Relaxed surfaces of Hf2O3 (P-4m2)

Miller indices refer to the conventional cell with roughly a = 3.1 Å, c = 5.6 Å. A slab's termination, or an adsorbate's site, needn't be the most stable one. Unless it was free, the lattice is the bulk crystal's, which may come from another functional.

A (101) slab (12 Hf and 18 O atoms), relaxed in r2SCAN with the first 13 atoms held:
30
Lattice="3.129 0 0 0 6.419 0 0 0 30.7625" pbc="T T F"
O 1.565 5.053 11.966
O 1.565 2.502 12.334
O 0 0.421 12.964
Hf 0 2.336 14.033
Hf 1.565 5.481 13.997
O 1.565 3.527 14.698
O 1.565 0.977 15.066
O 0 5.315 15.696
Hf 1.565 3.956 16.729
Hf 0 0.811 16.765
O 1.565 2.002 17.43
O 1.565 5.871 17.798
O 0 3.79 18.428
O 0 3.402 7.735
Hf 1.565 2.203 8.482
Hf 0 5.285 8.72
O 1.565 0.129 9.115
O 1.565 4.02 9.688
O 0 1.939 10.178
Hf 1.565 0.585 11.229
Hf 0 3.843 11.349
Hf 1.565 2.482 19.473
Hf 0 5.706 19.497
O 1.565 0.502 20.17
O 1.565 4.418 20.533
O 0 2.365 20.962
Hf 1.565 0.859 22.193
Hf 0 4.123 22.291
O 1.565 2.811 23.021
O 1.565 5.417 23.031

A (001) slab (6 Hf and 9 O atoms), relaxed in r2SCAN:
15
Lattice="3.129 0 0 0 3.129 0 0 0 30.304" pbc="T T F"
O 0 1.565 7.486
Hf 1.565 0 8.177
O 1.565 1.565 9.549
Hf 0 1.565 10.909
O 1.565 0 11.593
O 0 1.565 13.103
Hf 1.565 0 13.785
O 1.565 1.565 15.152
Hf 0 1.565 16.519
O 1.565 0 17.201
O 0 1.565 18.711
Hf 1.565 0 19.395
O 1.565 1.565 20.755
Hf 0 1.565 22.127
O 1.565 0 22.818

A (100) slab (20 Hf and 30 O atoms), relaxed in r2SCAN:
50
Lattice="3.129 0 0 0 11.2094 0 0 0 30.6451" pbc="T T F"
O 1.565 2.767 7.424
O 0 10.574 7.746
Hf 0 1.538 7.812
Hf 1.565 9.926 8.978
Hf 1.565 4.137 9.097
O 1.565 0.817 9.208
O 1.565 6.184 9.207
O 1.565 8.395 10.44
Hf 0 6.939 10.497
O 0 10.452 10.611
O 1.565 2.828 10.684
Hf 0 1.446 10.759
O 0 4.801 10.827
Hf 1.565 9.724 12.113
O 1.565 0.729 12.223
Hf 1.565 4.194 12.246
O 1.565 6.4 12.184
Hf 0 7.04 13.723
O 1.565 8.404 13.712
O 0 10.439 13.741
Hf 0 1.424 13.802
O 1.565 2.797 13.795
O 0 4.847 13.768
O 1.565 0.749 15.343
O 1.565 6.354 15.302
Hf 1.565 9.762 15.279
Hf 1.565 4.157 15.366
Hf 0 7.029 16.843
O 1.565 8.402 16.85
Hf 0 1.436 16.922
O 1.565 2.8 16.933
O 0 4.834 16.905
O 0 10.452 16.877
O 1.565 6.334 18.422
Hf 1.565 9.799 18.399
O 1.565 0.796 18.461
Hf 1.565 4.119 18.532
O 0 10.405 19.818
Hf 0 7.051 19.886
O 0 4.847 20.034
O 1.565 8.432 19.961
Hf 0 1.334 20.148
O 1.565 2.79 20.205
O 1.565 0.579 21.438
O 1.565 6.422 21.437
Hf 1.565 9.742 21.548
Hf 1.565 4.321 21.667
Hf 0 7.143 22.833
O 0 4.969 22.899
O 1.565 8.372 23.222

A (201) slab (14 Hf and 21 O atoms), relaxed in r2SCAN with the first 13 atoms held:
35
Lattice="3.129 0 0 0 11.6379 0 0 0 25.9543" pbc="T T F"
Hf 0 5.522 11.103
O 1.565 6.836 11.47
Hf 1.565 2.33 11.837
O 0 8.808 12.021
O 1.565 4.443 12.427
Hf 0 10.92 12.61
O 1.565 0.596 12.977
Hf 1.565 7.729 13.344
O 0 2.568 13.528
O 1.565 9.841 13.934
Hf 0 4.68 14.117
O 1.565 5.994 14.484
Hf 1.565 1.489 14.851
O 0 4.166 7.761
O 1.565 7.46 8.14
Hf 0 6.242 8.279
Hf 1.565 3.186 8.77
O 0 9.628 9.273
O 1.565 5.222 9.516
Hf 0 0.047 9.759
O 1.565 1.362 9.889
Hf 1.565 8.591 10.197
O 0 3.355 10.483
O 1.565 10.686 10.99
O 0 7.955 14.849
O 1.565 3.664 15.429
Hf 0 9.935 15.672
O 1.565 11.357 16.176
Hf 1.565 6.842 16.347
O 0 1.794 16.356
O 1.565 8.896 16.734
Hf 0 3.942 17.13
O 1.565 5.306 17.64
Hf 1.565 0.925 17.873
O 1.565 2.86 18.192

A (100) slab (40 Hf and 60 O atoms), relaxed in r2SCAN:
100
Lattice="6.258 0 0 3.129 11.2094 0 0 0 30.6451" pbc="T T F"
O 4.774 8.267 7.396
O 7.742 8.267 7.396
O 3.129 0.563 7.697
Hf 3.129 9.357 7.684
Hf 6.258 9.671 7.767
O 6.258 1.832 7.924
Hf 1.631 1.367 8.911
Hf 4.627 1.367 8.911
O 4.505 10.403 8.954
O 8.011 10.403 8.954
Hf 4.707 7.014 9.095
Hf 7.809 7.014 9.095
O 1.511 4.992 9.205
O 4.746 4.992 9.205
O 1.481 2.803 10.428
O 4.777 2.803 10.428
Hf 3.129 4.145 10.38
O 3.129 0.706 10.586
O 6.258 0.742 10.609
Hf 6.258 4.31 10.571
O 4.675 8.414 10.63
O 7.841 8.414 10.63
Hf 3.129 9.81 10.708
Hf 6.258 9.761 10.71
O 3.129 6.386 10.783
O 6.258 6.448 10.82
Hf 1.554 1.48 12.091
Hf 4.704 1.48 12.091
O 1.532 4.824 12.175
O 4.726 4.824 12.175
Hf 4.677 7.026 12.21
Hf 7.838 7.026 12.21
O 4.677 10.473 12.181
O 7.839 10.473 12.181
O 3.129 0.767 13.693
O 6.258 0.768 13.703
O 1.567 2.804 13.689
O 4.691 2.804 13.689
Hf 3.129 4.157 13.655
Hf 6.258 4.166 13.713
O 3.129 6.36 13.729
O 6.258 6.377 13.743
O 4.7 8.417 13.757
O 7.816 8.417 13.757
Hf 3.129 9.783 13.766
Hf 6.258 9.795 13.768
Hf 1.561 1.451 15.256
Hf 4.697 1.451 15.256
O 1.557 4.857 15.281
O 4.701 4.857 15.281
Hf 4.696 7.054 15.328
Hf 7.819 7.054 15.328
O 4.699 10.462 15.304
O 7.816 10.462 15.304
O 6.258 0.77 16.838
O 1.563 2.812 16.828
O 4.695 2.812 16.828
Hf 3.129 4.181 16.81
Hf 6.258 4.186 16.822
O 3.129 0.756 16.86
O 3.129 6.374 16.874
O 6.258 6.373 16.895
O 4.695 8.409 16.893
O 7.82 8.409 16.893
Hf 3.129 9.771 16.873
Hf 6.258 9.764 16.925
Hf 1.583 1.422 18.375
Hf 4.675 1.422 18.375
O 1.582 4.869 18.402
O 4.676 4.869 18.402
O 4.662 10.428 18.409
O 7.854 10.428 18.409
Hf 4.684 7.085 18.492
Hf 7.832 7.085 18.492
O 3.129 0.781 19.802
O 6.258 0.844 19.764
Hf 3.129 4.205 19.873
Hf 6.258 4.157 19.875
O 1.582 2.81 19.954
O 4.675 2.81 19.954
O 3.129 6.348 19.973
O 6.258 6.312 19.997
Hf 3.129 9.915 20.014
O 4.61 8.408 20.155
O 7.906 8.408 20.155
Hf 6.258 9.751 20.202
O 4.641 10.597 21.379
O 7.875 10.597 21.379
Hf 1.549 1.409 21.489
Hf 4.708 1.409 21.489
O 1.752 4.799 21.627
O 4.506 4.799 21.627
Hf 4.76 6.972 21.672
Hf 7.756 6.972 21.672
O 3.129 7.439 22.66
Hf 6.258 4.068 22.817
Hf 3.129 3.755 22.896
O 6.258 6.169 22.886
O 1.485 2.665 23.186
O 4.773 2.665 23.186
